Relaxed structures: amorphous Si0.5Y0.5O1.27N0.32 on 4H-SiC

The learned potential PET-MAD made the insulator by melting and quenching. DFT then relaxed each cell, the stacks only partly.

A periodic stack with two interfaces, and hydrogen caps where the channel is cut (C120H24N14O61Si140Y20), relaxed in r2SCAN:
379
Lattice="9.2284 5.328 0 -9.2284 5.328 0 0 0 45.0399" pbc="T T T"
Si 4.647 2.749 0.017
Si -1.521 7.987 0.043
Si -4.624 2.685 0.068
Si 3.094 5.33 0.146
Si 6.122 5.39 0.153
C -0.005 1.767 0.54
C -1.543 4.483 0.489
C 3.098 1.81 0.558
C 7.665 4.444 0.639
C -7.703 4.454 0.572
C -4.65 4.475 0.577
C -3.075 7.12 0.603
C 0.018 7.12 0.631
C -3.073 1.832 0.728
C 1.525 4.441 0.653
C 4.621 4.465 0.721
C 3.101 7.115 0.703
Si 0.001 1.77 2.477
Si 3.081 1.779 2.477
Si -7.691 4.442 2.482
Si -4.624 4.449 2.49
Si 1.53 4.436 2.52
Si -1.538 4.45 2.469
Si -3.077 7.102 2.506
Si 0.007 7.104 2.509
Si 3.081 7.109 2.547
Si -1.538 9.767 2.525
Si -3.076 1.788 2.562
Si 4.614 4.441 2.567
C -1.538 0.888 3.142
C 1.538 0.888 3.142
C -6.152 3.552 3.142
C -3.076 3.552 3.142
C 0 3.552 3.142
C 3.076 3.552 3.142
C 6.152 3.552 3.142
C -4.614 6.216 3.142
C -1.538 6.216 3.142
C 1.538 6.216 3.142
C 4.614 6.216 3.142
C 0 8.88 3.142
Si -1.538 0.888 5.036
Si 1.538 0.888 5.036
Si -6.152 3.552 5.036
Si -3.076 3.552 5.036
Si 0 3.552 5.036
Si 3.076 3.552 5.036
Si 6.152 3.552 5.036
Si -4.614 6.216 5.036
Si -1.538 6.216 5.036
Si 1.538 6.216 5.036
Si 4.614 6.216 5.036
Si 0 8.88 5.036
C -3.076 1.776 5.666
C 0 1.776 5.666
C 3.076 1.776 5.666
C -7.69 4.44 5.666
C -4.614 4.44 5.666
C -1.538 4.44 5.666
C 1.538 4.44 5.666
C 4.614 4.44 5.666
C 7.69 4.44 5.666
C -3.076 7.104 5.666
C 0 7.104 5.666
C 3.076 7.104 5.666
Si -3.076 1.776 7.554
Si 0 1.776 7.554
Si 3.076 1.776 7.554
Si -7.69 4.44 7.554
Si -4.614 4.44 7.554
Si -1.538 4.44 7.554
Si 1.538 4.44 7.554
Si 4.614 4.44 7.554
Si 7.69 4.44 7.554
Si -3.076 7.104 7.554
Si 0 7.104 7.554
Si 3.076 7.104 7.554
C 0 0 8.178
C -4.614 2.664 8.178
C -1.538 2.664 8.178
C 1.538 2.664 8.178
C 4.614 2.664 8.178
C -6.152 5.328 8.178
C -3.076 5.328 8.178
C 0 5.328 8.178
C 3.076 5.328 8.178
C 6.152 5.328 8.178
C -1.538 7.992 8.178
C 1.538 7.992 8.178
Si 0 0 10.071
Si -4.614 2.664 10.071
Si -1.538 2.664 10.071
Si 1.538 2.664 10.071
Si 4.614 2.664 10.071
Si -6.152 5.328 10.071
Si -3.076 5.328 10.071
Si 0 5.328 10.071
Si 3.076 5.328 10.071
Si 6.152 5.328 10.071
Si -1.538 7.992 10.071
Si 1.538 7.992 10.071
C -3.076 1.776 10.702
C 0 1.776 10.702
C 3.076 1.776 10.702
C -7.69 4.44 10.702
C -4.614 4.44 10.702
C -1.538 4.44 10.702
C 1.538 4.44 10.702
C 4.614 4.44 10.702
C 7.69 4.44 10.702
C -3.076 7.104 10.702
C 0 7.104 10.702
C 3.076 7.104 10.702
H -3.076 1.776 11.772
H 0 1.776 11.772
H 3.076 1.776 11.772
H -7.69 4.44 11.772
H -4.614 4.44 11.772
H -1.538 4.44 11.772
H 1.538 4.44 11.772
H 4.614 4.44 11.772
H 7.69 4.44 11.772
H -3.076 7.104 11.772
H 0 7.104 11.772
H 3.076 7.104 11.772
H -3.076 1.776 15.632
H 0 1.776 15.632
H 3.076 1.776 15.632
H -7.69 4.44 15.632
H -4.614 4.44 15.632
H -1.538 4.44 15.632
H 1.538 4.44 15.632
H 4.614 4.44 15.632
H 7.69 4.44 15.632
H -3.076 7.104 15.632
H 0 7.104 15.632
H 3.076 7.104 15.632
C -3.076 1.776 16.702
C 0 1.776 16.702
C 3.076 1.776 16.702
C -7.69 4.44 16.702
C -4.614 4.44 16.702
C -1.538 4.44 16.702
C 1.538 4.44 16.702
C 4.614 4.44 16.702
C 7.69 4.44 16.702
C -3.076 7.104 16.702
C 0 7.104 16.702
C 3.076 7.104 16.702
Si 0 0 17.333
Si -4.614 2.664 17.333
Si -1.538 2.664 17.333
Si 1.538 2.664 17.333
Si 4.614 2.664 17.333
Si -6.152 5.328 17.333
Si -3.076 5.328 17.333
Si 0 5.328 17.333
Si 3.076 5.328 17.333
Si 6.152 5.328 17.333
Si -1.538 7.992 17.333
Si 1.538 7.992 17.333
C 0 0 19.227
C -4.614 2.664 19.227
C -1.538 2.664 19.227
C 1.538 2.664 19.227
C 4.614 2.664 19.227
C -6.152 5.328 19.227
C -3.076 5.328 19.227
C 0 5.328 19.227
C 3.076 5.328 19.227
C 6.152 5.328 19.227
C -1.538 7.992 19.227
C 1.538 7.992 19.227
Si -3.076 1.776 19.85
Si 0 1.776 19.85
Si 3.076 1.776 19.85
Si -7.69 4.44 19.85
Si -4.614 4.44 19.85
Si -1.538 4.44 19.85
Si 1.538 4.44 19.85
Si 4.614 4.44 19.85
Si 7.69 4.44 19.85
Si -3.076 7.104 19.85
Si 0 7.104 19.85
Si 3.076 7.104 19.85
C -3.076 1.776 21.738
C 0 1.776 21.738
C 3.076 1.776 21.738
C -7.69 4.44 21.738
C -4.614 4.44 21.738
C -1.538 4.44 21.738
C 1.538 4.44 21.738
C 4.614 4.44 21.738
C 7.69 4.44 21.738
C -3.076 7.104 21.738
C 0 7.104 21.738
C 3.076 7.104 21.738
Si -1.538 0.888 22.369
Si 1.538 0.888 22.369
Si -6.152 3.552 22.369
Si -3.076 3.552 22.369
Si 0 3.552 22.369
Si 3.076 3.552 22.369
Si 6.152 3.552 22.369
Si -4.614 6.216 22.369
Si -1.538 6.216 22.369
Si 1.538 6.216 22.369
Si 4.614 6.216 22.369
Si 0 8.88 22.369
C -1.538 0.888 24.262
C 1.538 0.888 24.262
C -6.152 3.552 24.262
C -3.076 3.552 24.262
C 0 3.552 24.262
C 3.076 3.552 24.262
C 6.152 3.552 24.262
C -4.614 6.216 24.262
C -1.538 6.216 24.262
C 1.538 6.216 24.262
C 4.614 6.216 24.262
C 0 8.88 24.262
Si -3.073 1.78 24.831
Si -0.003 1.768 24.884
Si -7.685 4.439 24.922
Si -4.615 4.445 24.895
Si -1.533 4.438 24.885
Si 1.54 4.436 24.893
Si 4.612 4.437 24.879
Si -6.156 7.093 24.925
Si -3.067 7.096 24.892
Si -0.004 7.1 24.895
Si 3.064 7.084 24.898
Si -1.533 9.762 24.884
C -3.082 1.78 26.689
C -0.028 1.731 26.764
C -4.602 4.426 26.788
C -1.522 4.421 26.772
C 1.54 4.405 26.761
C 4.638 4.419 26.786
C 3.057 7.033 26.824
C -6.153 7.076 26.85
C -3.048 7.076 26.782
C -0.012 7.083 26.775
C 1.553 9.744 26.826
C -1.534 9.752 26.779
Si -1.542 2.656 27.321
Si 6.175 5.344 27.271
Si -4.574 7.955 27.348
Si 4.591 7.97 27.255
Si 1.478 2.624 27.429
Si -3.041 5.299 27.428
Si 0.013 5.305 27.418
Si -1.52 7.984 27.437
Si 1.51 7.955 27.412
Si 0.004 10.623 27.447
Si 3.078 5.203 27.48
Si -6.123 5.277 27.56
O 6.225 5.646 28.943
O 4.675 7.814 28.944
O -1.839 2.611 29.009
O -2.971 5.321 29.048
O 1.476 7.87 29.049
O -4.388 8.005 29.007
N 1.223 2.686 29.12
N 0.134 5.253 29.127
O 9.192 5.308 29.074
O -1.418 8.09 29.079
N 3.035 4.766 29.233
N -6.016 5.181 29.279
Si 6.035 7.169 29.575
Si 1.404 4.265 29.714
Si 4.098 3.681 30.105
Y 1.62 0.936 30.45
Y 7.557 4.558 30.516
Y -4.283 6.022 30.491
Y -0.031 6.991 30.481
Y 2.994 8.377 30.502
O 5.229 4.456 30.937
O 3.524 2.493 31.104
Y -0.884 3.122 31.145
N -3.205 1.929 31.219
N 1.072 4.166 31.395
O -0.37 1.001 31.508
O 1.231 9.369 31.545
O 2.047 6.645 31.627
O -4.729 4.175 31.686
O -1.787 7.848 31.746
Si -3.588 3.208 32.327
O -2.289 4.205 32.456
Si 1.692 5.287 32.495
O -6.725 5.96 32.679
Y 5.07 5.535 32.828
N 7.233 4.905 32.88
Si -7.542 4.591 33.045
Si -0.753 0.723 33.127
O 3.023 4.701 33.25
Si -2.193 8.557 33.188
O 5.411 3.232 33.585
O 0.536 5.626 33.588
O 5.064 7.656 33.561
Y 3.26 2.474 33.664
N -0.741 2.187 33.89
O 2.322 8.752 33.926
O 0.383 10.421 33.908
O -1.483 7.853 34.442
Y -1.124 4.288 34.555
Y 0.752 7.375 35.033
O -4.825 6.612 35.159
Y -5.157 3.193 35.421
O -3.111 4.251 35.371
O 2.052 1.887 35.824
Y -3.307 8.117 35.993
Y -0.263 1.212 36.108
O 2.669 6.977 36.196
O -0.456 5.867 36.268
Si -5.897 6.285 36.345
O 4.234 3.986 36.534
O -1.176 3.097 36.57
O -6.105 4.731 36.646
N 7.331 4.901 36.598
O 0.443 8.589 36.785
Si -2.663 3.745 36.921
N -3.958 2.759 37.397
Y 5.169 5.794 37.492
Si -0.917 9.18 37.49
Si -1.242 6.124 37.7
O -1.819 7.746 37.693
O -5.381 6.844 37.803
Y 2.477 3.222 37.872
N -2.573 5.133 37.907
O 0.727 1.47 38.216
Y 1.87 7.325 38.207
Y -4.77 4.612 38.743
O 3.109 5.339 38.81
O -0.061 6.243 38.852
O -0.208 9.719 38.872
O 6.048 5.259 39.251
Si 0.34 0.503 39.47
O 2.896 8.606 39.487
O 2.22 3.339 40.091
O -0.94 0.981 40.369
Si 2.869 4.833 40.378
O -7.645 5.693 40.529
Si 6.8 5.674 40.563
O -4.821 4.934 41.039
O -2.202 5.436 41.005
Y -0.362 6.388 41.036
O 4.198 4.389 41.24
N 1.921 5.982 41.17
O 5.99 6.9 41.316
O -4.067 7.297 41.339
O 0.092 8.548 41.355
N 6.847 4.257 41.594
Y 2.422 9.1 41.591
Si -3.579 5.722 41.725
Y 2.65 1.835 41.805
Si 5.347 3.505 41.96
Si -0.93 9.192 42.422
Si 1.873 6.167 42.849
Si 6.054 7.121 42.895
O -6.33 5.41 43.282
O -3.36 5.525 43.331
O 0.354 5.51 43.335
O -0.209 10.358 43.332
O -1.814 2.536 43.402
O -4.463 2.633 43.44
O 1.568 2.708 43.351
O 4.77 3.058 43.438
N 1.809 7.77 43.352
O -1.458 7.989 43.422
O 3.056 5.321 43.557
O 5.986 5.638 43.584
Si -6.197 5.364 44.92
Si -1.556 2.67 45.032
Si 1.543 2.69 44.961
Si -3.14 5.373 44.952
Si 0.047 5.368 44.995
Si 1.593 7.987 45.013
Si -0.038 10.618 44.982

A periodic stack with two interfaces, and hydrogen caps where the channel is cut (C120H24N14O61Si140Y20), relaxed in r2SCAN:
379
Lattice="9.2284 5.328 0 -9.2284 5.328 0 0 0 45.7026" pbc="T T T"
Si 4.634 2.702 0.001
Si 0.016 5.297 0.014
Si 3.114 5.323 0.046
Si 6.18 5.298 0.029
Si 1.557 2.647 0.069
Si -1.487 2.661 0.054
Si 1.567 7.951 0.116
Si 4.598 7.983 0.091
C -3.053 1.773 0.583
C 0.026 1.751 0.644
C -4.598 4.43 0.617
C -1.533 4.443 0.629
C 1.564 4.437 0.637
C -6.124 7.084 0.565
C -3.076 7.09 0.573
C 0.004 7.076 0.61
C 1.547 9.745 0.594
C -1.516 9.752 0.603
C 4.63 4.442 0.684
C 3.092 7.078 0.716
Si -3.068 1.775 2.513
Si 0.005 1.763 2.514
Si -7.691 4.44 2.489
Si -4.613 4.442 2.506
Si -1.539 4.443 2.515
Si 1.543 4.441 2.527
Si 4.617 4.438 2.541
Si -6.146 7.096 2.495
Si -3.078 7.102 2.489
Si -0.005 7.098 2.516
Si -1.53 9.764 2.49
Si 3.079 7.098 2.564
C -1.538 0.888 3.142
C 1.538 0.888 3.142
C -6.152 3.552 3.142
C -3.076 3.552 3.142
C 0 3.552 3.142
C 3.076 3.552 3.142
C 6.152 3.552 3.142
C -4.614 6.216 3.142
C -1.538 6.216 3.142
C 1.538 6.216 3.142
C 4.614 6.216 3.142
C 0 8.88 3.142
Si -1.538 0.888 5.036
Si 1.538 0.888 5.036
Si -6.152 3.552 5.036
Si -3.076 3.552 5.036
Si 0 3.552 5.036
Si 3.076 3.552 5.036
Si 6.152 3.552 5.036
Si -4.614 6.216 5.036
Si -1.538 6.216 5.036
Si 1.538 6.216 5.036
Si 4.614 6.216 5.036
Si 0 8.88 5.036
C -3.076 1.776 5.666
C 0 1.776 5.666
C 3.076 1.776 5.666
C -7.69 4.44 5.666
C -4.614 4.44 5.666
C -1.538 4.44 5.666
C 1.538 4.44 5.666
C 4.614 4.44 5.666
C 7.69 4.44 5.666
C -3.076 7.104 5.666
C 0 7.104 5.666
C 3.076 7.104 5.666
Si -3.076 1.776 7.554
Si 0 1.776 7.554
Si 3.076 1.776 7.554
Si -7.69 4.44 7.554
Si -4.614 4.44 7.554
Si -1.538 4.44 7.554
Si 1.538 4.44 7.554
Si 4.614 4.44 7.554
Si 7.69 4.44 7.554
Si -3.076 7.104 7.554
Si 0 7.104 7.554
Si 3.076 7.104 7.554
C 0 0 8.178
C -4.614 2.664 8.178
C -1.538 2.664 8.178
C 1.538 2.664 8.178
C 4.614 2.664 8.178
C -6.152 5.328 8.178
C -3.076 5.328 8.178
C 0 5.328 8.178
C 3.076 5.328 8.178
C 6.152 5.328 8.178
C -1.538 7.992 8.178
C 1.538 7.992 8.178
Si 0 0 10.071
Si -4.614 2.664 10.071
Si -1.538 2.664 10.071
Si 1.538 2.664 10.071
Si 4.614 2.664 10.071
Si -6.152 5.328 10.071
Si -3.076 5.328 10.071
Si 0 5.328 10.071
Si 3.076 5.328 10.071
Si 6.152 5.328 10.071
Si -1.538 7.992 10.071
Si 1.538 7.992 10.071
C -3.076 1.776 10.702
C 0 1.776 10.702
C 3.076 1.776 10.702
C -7.69 4.44 10.702
C -4.614 4.44 10.702
C -1.538 4.44 10.702
C 1.538 4.44 10.702
C 4.614 4.44 10.702
C 7.69 4.44 10.702
C -3.076 7.104 10.702
C 0 7.104 10.702
C 3.076 7.104 10.702
H -3.076 1.776 11.772
H 0 1.776 11.772
H 3.076 1.776 11.772
H -7.69 4.44 11.772
H -4.614 4.44 11.772
H -1.538 4.44 11.772
H 1.538 4.44 11.772
H 4.614 4.44 11.772
H 7.69 4.44 11.772
H -3.076 7.104 11.772
H 0 7.104 11.772
H 3.076 7.104 11.772
H -3.076 1.776 15.632
H 0 1.776 15.632
H 3.076 1.776 15.632
H -7.69 4.44 15.632
H -4.614 4.44 15.632
H -1.538 4.44 15.632
H 1.538 4.44 15.632
H 4.614 4.44 15.632
H 7.69 4.44 15.632
H -3.076 7.104 15.632
H 0 7.104 15.632
H 3.076 7.104 15.632
C -3.076 1.776 16.702
C 0 1.776 16.702
C 3.076 1.776 16.702
C -7.69 4.44 16.702
C -4.614 4.44 16.702
C -1.538 4.44 16.702
C 1.538 4.44 16.702
C 4.614 4.44 16.702
C 7.69 4.44 16.702
C -3.076 7.104 16.702
C 0 7.104 16.702
C 3.076 7.104 16.702
Si 0 0 17.333
Si -4.614 2.664 17.333
Si -1.538 2.664 17.333
Si 1.538 2.664 17.333
Si 4.614 2.664 17.333
Si -6.152 5.328 17.333
Si -3.076 5.328 17.333
Si 0 5.328 17.333
Si 3.076 5.328 17.333
Si 6.152 5.328 17.333
Si -1.538 7.992 17.333
Si 1.538 7.992 17.333
C 0 0 19.227
C -4.614 2.664 19.227
C -1.538 2.664 19.227
C 1.538 2.664 19.227
C 4.614 2.664 19.227
C -6.152 5.328 19.227
C -3.076 5.328 19.227
C 0 5.328 19.227
C 3.076 5.328 19.227
C 6.152 5.328 19.227
C -1.538 7.992 19.227
C 1.538 7.992 19.227
Si -3.076 1.776 19.85
Si 0 1.776 19.85
Si 3.076 1.776 19.85
Si -7.69 4.44 19.85
Si -4.614 4.44 19.85
Si -1.538 4.44 19.85
Si 1.538 4.44 19.85
Si 4.614 4.44 19.85
Si 7.69 4.44 19.85
Si -3.076 7.104 19.85
Si 0 7.104 19.85
Si 3.076 7.104 19.85
C -3.076 1.776 21.738
C 0 1.776 21.738
C 3.076 1.776 21.738
C -7.69 4.44 21.738
C -4.614 4.44 21.738
C -1.538 4.44 21.738
C 1.538 4.44 21.738
C 4.614 4.44 21.738
C 7.69 4.44 21.738
C -3.076 7.104 21.738
C 0 7.104 21.738
C 3.076 7.104 21.738
Si -1.538 0.888 22.369
Si 1.538 0.888 22.369
Si -6.152 3.552 22.369
Si -3.076 3.552 22.369
Si 0 3.552 22.369
Si 3.076 3.552 22.369
Si 6.152 3.552 22.369
Si -4.614 6.216 22.369
Si -1.538 6.216 22.369
Si 1.538 6.216 22.369
Si 4.614 6.216 22.369
Si 0 8.88 22.369
C -1.538 0.888 24.262
C 1.538 0.888 24.262
C -6.152 3.552 24.262
C -3.076 3.552 24.262
C 0 3.552 24.262
C 3.076 3.552 24.262
C 6.152 3.552 24.262
C -4.614 6.216 24.262
C -1.538 6.216 24.262
C 1.538 6.216 24.262
C 4.614 6.216 24.262
C 0 8.88 24.262
Si -3.083 1.78 24.884
Si -0.003 1.774 24.868
Si -4.615 4.435 24.924
Si -1.542 4.439 24.878
Si 1.53 4.448 24.874
Si 4.614 4.45 24.907
Si -6.148 7.096 24.892
Si -3.096 7.111 24.908
Si -0.005 7.111 24.875
Si 3.081 7.103 24.892
Si -1.53 9.764 24.902
Si 1.529 9.767 24.904
C -0.021 1.783 26.723
C -0.029 7.124 26.732
C -3.093 1.792 26.758
C 3.059 1.769 26.779
C -1.57 4.45 26.757
C 1.506 4.458 26.752
C -3.144 7.136 26.816
C 3.073 7.114 26.775
C -1.531 9.763 26.802
C 1.514 9.762 26.796
C -4.627 4.433 26.851
C 4.605 4.486 26.852
Si -1.55 2.681 27.342
Si 1.496 2.66 27.283
Si -3.095 5.344 27.412
Si -0.055 5.35 27.364
Si 3.019 5.364 27.408
Si 6.198 5.364 27.366
Si -1.567 7.987 27.408
Si 1.521 7.983 27.363
Si 0.011 0.026 27.473
Si 4.534 2.71 27.465
Si -6.191 5.308 27.453
Si 4.609 7.972 27.495
O 1.584 2.709 28.936
O -1.564 2.541 28.979
O -2.881 5.433 29.042
O 6.459 5.522 29.042
O 1.605 7.743 28.997
O -1.643 7.777 29.041
O 4.199 2.987 29.124
O -6.303 5.231 29.058
N -0.127 5.549 29.084
O 4.598 7.841 29.131
N -0.043 0.248 29.157
N 2.756 5.286 29.21
Si -1.4 1.052 29.645
Si 2.733 3.609 29.713
Si -1.617 6.257 29.73
Si 1.307 6.28 29.721
Y 4.942 5.934 30.635
Y -5.713 3.783 30.73
Y -7.605 6.249 30.683
O -1.694 1.219 31.242
O 1.054 6.491 31.238
N 2.467 3.213 31.278
O -1.826 6.335 31.305
O 1.474 9.381 31.394
O -5.576 5.808 31.486
O 3.616 7.122 31.831
Y -4.849 7.683 32.206
N 4.722 4.807 32.513
N -0.008 3.111 32.612
Si -0.825 1.652 32.739
O 0.289 0.365 32.819
Si 1.62 3.538 32.794
Y -0.276 6.137 32.833
Si 0.997 9.496 32.931
Si 3.432 5.886 32.983
N 1.895 5.164 33.404
O 0.121 8.303 33.612
O 2.544 2.506 33.701
O -1.95 1.443 33.843
O -6.819 4.252 33.788
O -4.215 7.34 34.198
O 3.915 6.586 34.389
Y 5.85 5.41 34.606
O -1.784 6.254 34.765
Si -2.943 7.367 35.154
O -2.222 8.828 35.24
Si -6.292 3.933 35.286
O -4.715 3.839 35.522
Y 3.212 2.354 35.729
Y 2.355 5.839 35.764
O 1.956 8.118 35.948
O 4.158 4.402 35.973
O -6.712 5.365 36.098
O 1.467 3.787 36.178
Y -2.896 4.652 36.241
Y -0.298 8.143 36.156
N -3.607 6.842 36.636
O -1.171 3.336 36.804
O 0.016 5.805 36.996
O 5.925 6.015 36.977
Si 0.197 4.167 37.089
O 0.118 10.088 37.224
Si 4.637 5.076 37.456
Si -7.593 5.31 37.481
O 1.729 1.605 37.836
O 3.314 6.014 37.78
Si -3.248 7.691 38.072
O -1.57 7.979 38.152
N 5.018 3.728 38.385
Y -2.335 1.91 38.508
O -2.98 4.154 38.524
O 0.571 3.864 38.706
O -7.043 4.413 38.672
Si 0.995 2.327 39.157
O -0.344 1.477 39.415
N -3.52 6.684 39.424
Y 3.019 7.793 39.492
Y -0.271 9.538 39.506
Y -0.854 6.318 39.592
O 4.989 6.564 39.592
O 0.876 7.51 39.582
Si -3.589 5.038 39.788
Y 4.131 2.891 40.283
O 7.105 5.272 40.333
O 2.056 2.29 40.352
O -4.844 4.181 40.371
Si 5.658 5.869 40.922
O -2.505 5.035 41.089
O -8.506 4.942 41.328
O -1.182 7.751 41.262
N 4.84 4.544 41.704
N -3.116 1.821 41.915
O -4.977 6.753 41.889
O 2.972 7.546 41.913
O 0.089 3.071 41.97
Y -1.066 1.141 42.115
Y -3.965 3.72 42.375
Y -7.059 6.348 42.412
Y -2.884 6.945 42.489
Y 0.236 8.658 42.721
Si 4.701 4.571 43.365
Si 3.089 7.058 43.419
Si 0.094 3.528 43.473
N -9.197 5.317 43.854
O 4.675 3.02 44.05
O 0.073 5.058 44.045
O -6.115 5.217 44.003
O -3.087 5.252 43.996
N 3.319 5.452 43.989
O -1.476 7.892 44.036
O -1.257 2.777 44.106
O 1.453 2.763 44.098
O 6.045 5.208 44.096
O 4.324 7.933 44.148
O 1.709 7.666 44.157
Si 0.011 10.64 45.537
Si -6.139 5.277 45.614
Si -3.074 5.303 45.631
Si -1.53 7.981 45.661
